Relaxed surfaces of Zr2SbSi3 (Cmcm)

Miller indices refer to the conventional cell with roughly a = 3.7 Å, b = 32.7 Å, c = 3.7 Å. A slab's termination, or an adsorbate's site, needn't be the most stable one. Unless it was free, the lattice is the bulk crystal's, which may come from another functional.

A (010) slab (2 Sb, 6 Si and 4 Zr atoms), relaxed in r2SCAN:
12
Lattice="3.7012 0 0 0 3.7227 0 0 0 29.2331" pbc="T T F"
Sb 2.776 0 7.464
Zr 0.925 1.861 8.796
Si 0.925 0 10.898
Si 2.776 1.861 10.907
Zr 2.776 0 13.071
Si 0.925 1.861 13.838
Si 2.776 1.861 15.395
Zr 0.925 0 16.162
Si 2.776 0 18.336
Si 0.925 1.861 18.326
Zr 2.776 1.861 20.437
Sb 0.925 0 21.769

A (010) slab with H added as an adsorbate (1 H, 8 Sb, 24 Si and 16 Zr atoms), relaxed in r2SCAN with the first 24 atoms held:
49
Lattice="0 7.4453 0 -7.4024 -3.7227 0 0 0 29.2331" pbc="T T F"
Sb -4.627 0 6.214
Sb -0.925 0 6.214
Sb -4.627 3.723 6.214
Sb -0.925 3.723 6.214
Zr -6.477 -1.861 7.546
Zr -6.477 1.861 7.546
Zr -2.776 1.861 7.546
Zr -2.776 5.584 7.546
Si -6.477 0 9.648
Si -2.776 0 9.648
Si -6.477 3.723 9.648
Si -2.776 3.723 9.648
Si -4.627 -1.861 9.657
Si -4.627 1.861 9.657
Si -0.925 1.861 9.657
Si -0.925 5.584 9.657
Zr -4.627 0 11.821
Zr -0.925 0 11.821
Zr -4.627 3.723 11.821
Zr -0.925 3.723 11.821
Si -6.477 -1.861 12.588
Si -6.477 1.861 12.588
Si -2.776 1.861 12.588
Si -2.776 5.584 12.588
Si -4.627 -1.86 14.143
Si -4.627 1.86 14.143
Si -0.925 1.863 14.143
Si -0.925 5.583 14.143
Zr -6.477 0 14.919
Zr -2.774 0 14.914
Zr -6.477 3.723 14.912
Zr -2.778 3.723 14.914
Si -6.477 -1.865 17.078
Si -4.625 0 17.088
Si -0.923 0 17.091
Si -6.477 1.866 17.079
Si -2.776 1.861 17.075
Si -4.629 3.723 17.091
Si -0.927 3.723 17.088
Si -2.776 5.584 17.075
Zr -4.608 -1.841 19.19
Zr -4.608 1.842 19.191
Zr -0.943 1.881 19.19
Zr -0.943 5.564 19.191
Sb -6.477 3.723 20.45
Sb -6.477 -0.001 20.537
Sb -2.758 0 20.54
Sb -2.794 3.723 20.54
H -6.479 3.729 22.143

A (010) slab with H added as an adsorbate (1 H, 8 Sb, 24 Si and 16 Zr atoms), relaxed in r2SCAN with the first 24 atoms held:
49
Lattice="0 7.4453 0 -7.4024 -3.7227 0 0 0 29.2331" pbc="T T F"
Sb -4.627 0 6.214
Sb -0.925 0 6.214
Sb -4.627 3.723 6.214
Sb -0.925 3.723 6.214
Zr -6.477 -1.861 7.546
Zr -6.477 1.861 7.546
Zr -2.776 1.861 7.546
Zr -2.776 5.584 7.546
Si -6.477 0 9.648
Si -2.776 0 9.648
Si -6.477 3.723 9.648
Si -2.776 3.723 9.648
Si -4.627 -1.861 9.657
Si -4.627 1.861 9.657
Si -0.925 1.861 9.657
Si -0.925 5.584 9.657
Zr -4.627 0 11.821
Zr -0.925 0 11.821
Zr -4.627 3.723 11.821
Zr -0.925 3.723 11.821
Si -6.477 -1.861 12.588
Si -6.477 1.861 12.588
Si -2.776 1.861 12.588
Si -2.776 5.584 12.588
Si -4.627 -1.861 14.142
Si -4.627 1.861 14.142
Si -0.925 1.864 14.14
Si -0.925 5.581 14.14
Zr -6.48 0 14.922
Zr -2.774 0 14.912
Zr -6.479 3.723 14.912
Zr -2.773 3.723 14.922
Si -6.485 -1.869 17.079
Si -4.63 0 17.078
Si -0.925 0 17.081
Si -6.485 1.869 17.079
Si -2.768 1.854 17.079
Si -4.623 3.723 17.078
Si -0.925 3.723 17.108
Si -2.768 5.592 17.079
Zr -4.627 -1.861 19.162
Zr -0.925 1.815 19.215
Zr -4.627 1.861 19.162
Zr -0.925 5.63 19.215
H -0.925 0 20.259
Sb -6.477 0 20.436
Sb -2.777 3.723 20.436
Sb -2.948 0 20.771
Sb -6.305 3.723 20.771

A (010) slab with CO added as an adsorbate (1 C, 1 O, 8 Sb, 24 Si and 16 Zr atoms), relaxed in r2SCAN with the first 24 atoms held:
50
Lattice="0 7.4453 0 -7.4024 -3.7227 0 0 0 29.2331" pbc="T T F"
Sb -4.627 0 6.214
Sb -0.925 0 6.214
Sb -4.627 3.723 6.214
Sb -0.925 3.723 6.214
Zr -6.477 -1.861 7.546
Zr -6.477 1.861 7.546
Zr -2.776 1.861 7.546
Zr -2.776 5.584 7.546
Si -6.477 0 9.648
Si -2.776 0 9.648
Si -6.477 3.723 9.648
Si -2.776 3.723 9.648
Si -4.627 -1.861 9.657
Si -4.627 1.861 9.657
Si -0.925 1.861 9.657
Si -0.925 5.584 9.657
Zr -4.627 0 11.821
Zr -0.925 0 11.821
Zr -4.627 3.723 11.821
Zr -0.925 3.723 11.821
Si -6.477 -1.861 12.588
Si -6.477 1.861 12.588
Si -2.776 1.861 12.588
Si -2.776 5.584 12.588
Si -4.627 -1.861 14.139
Si -4.627 1.861 14.143
Si -0.925 1.861 14.145
Si -0.925 5.584 14.145
Zr -6.47 -0.002 14.913
Zr -2.783 -0.002 14.913
Zr -6.47 3.724 14.913
Zr -2.783 3.724 14.913
Si -6.465 -1.861 17.079
Si -4.627 0.006 17.099
Si -0.925 0 17.058
Si -6.479 1.861 17.063
Si -2.774 1.861 17.064
Si -4.627 3.716 17.099
Si -0.925 3.723 17.058
Si -2.788 5.584 17.079
Zr -0.909 1.861 19.144
Zr -0.942 5.584 19.144
Zr -4.627 1.861 19.212
Zr -4.627 -1.861 19.343
Sb -6.528 0.045 20.45
Sb -2.725 0.044 20.449
Sb -6.528 3.678 20.45
Sb -2.725 3.678 20.449
C -4.627 -1.861 21.639
O -4.626 -1.861 22.785

A (010) slab with CO added as an adsorbate (1 C, 1 O, 8 Sb, 24 Si and 16 Zr atoms), relaxed in r2SCAN with the first 24 atoms held:
50
Lattice="0 7.4453 0 -7.4024 -3.7227 0 0 0 29.2331" pbc="T T F"
Sb -4.627 0 6.214
Sb -0.925 0 6.214
Sb -4.627 3.723 6.214
Sb -0.925 3.723 6.214
Zr -6.477 -1.861 7.546
Zr -6.477 1.861 7.546
Zr -2.776 1.861 7.546
Zr -2.776 5.584 7.546
Si -6.477 0 9.648
Si -2.776 0 9.648
Si -6.477 3.723 9.648
Si -2.776 3.723 9.648
Si -4.627 -1.861 9.657
Si -4.627 1.861 9.657
Si -0.925 1.861 9.657
Si -0.925 5.584 9.657
Zr -4.627 0 11.821
Zr -0.925 0 11.821
Zr -4.627 3.723 11.821
Zr -0.925 3.723 11.821
Si -6.477 -1.861 12.588
Si -6.477 1.861 12.588
Si -2.776 1.861 12.588
Si -2.776 5.584 12.588
Si -4.627 -1.862 14.143
Si -4.627 1.861 14.143
Si -0.925 1.861 14.143
Si -0.925 5.584 14.143
Zr -6.477 0 14.913
Zr -2.776 0 14.913
Zr -6.477 3.723 14.914
Zr -2.776 3.723 14.914
Si -6.478 -1.861 17.077
Si -4.627 0 17.087
Si -0.926 0 17.089
Si -6.477 1.861 17.077
Si -2.776 1.861 17.077
Si -4.627 3.723 17.09
Si -0.925 3.723 17.089
Si -2.775 5.584 17.077
Zr -4.627 -1.858 19.186
Zr -4.627 1.857 19.187
Zr -0.926 1.862 19.189
Zr -0.925 5.585 19.189
Sb -6.475 -0.001 20.546
Sb -2.778 -0.001 20.546
Sb -6.477 3.723 20.521
Sb -2.776 3.723 20.521
C -4.628 4.297 23.821
O -4.625 -2.045 24.052

A (010) slab (8 Sb, 24 Si and 16 Zr atoms), relaxed in r2SCAN with the first 24 atoms held:
48
Lattice="0 7.4453 0 -7.4024 -3.7227 0 0 0 29.2331" pbc="T T F"
Sb -4.627 0 6.214
Sb -0.925 0 6.214
Sb -4.627 3.723 6.214
Sb -0.925 3.723 6.214
Zr -6.477 -1.861 7.546
Zr -6.477 1.861 7.546
Zr -2.776 1.861 7.546
Zr -2.776 5.584 7.546
Si -6.477 0 9.648
Si -2.776 0 9.648
Si -6.477 3.723 9.648
Si -2.776 3.723 9.648
Si -4.627 -1.861 9.657
Si -4.627 1.861 9.657
Si -0.925 1.861 9.657
Si -0.925 5.584 9.657
Zr -4.627 0 11.821
Zr -0.925 0 11.821
Zr -4.627 3.723 11.821
Zr -0.925 3.723 11.821
Si -6.477 -1.861 12.588
Si -6.477 1.861 12.588
Si -2.776 1.861 12.588
Si -2.776 5.584 12.588
Si -4.627 -1.861 14.143
Si -4.627 1.861 14.143
Si -0.925 1.861 14.143
Si -0.925 5.584 14.143
Zr -6.477 0 14.913
Zr -2.776 0 14.913
Zr -6.477 3.723 14.913
Zr -2.776 3.723 14.913
Si -6.477 -1.861 17.075
Si -4.627 0 17.087
Si -0.925 0 17.088
Si -6.477 1.861 17.075
Si -2.776 1.861 17.075
Si -4.627 3.723 17.087
Si -0.925 3.723 17.088
Si -2.776 5.584 17.075
Zr -4.627 -1.861 19.186
Zr -4.627 1.861 19.186
Zr -0.925 1.861 19.187
Zr -0.925 5.584 19.187
Sb -6.477 0 20.524
Sb -2.776 0 20.524
Sb -6.477 3.723 20.524
Sb -2.776 3.723 20.524
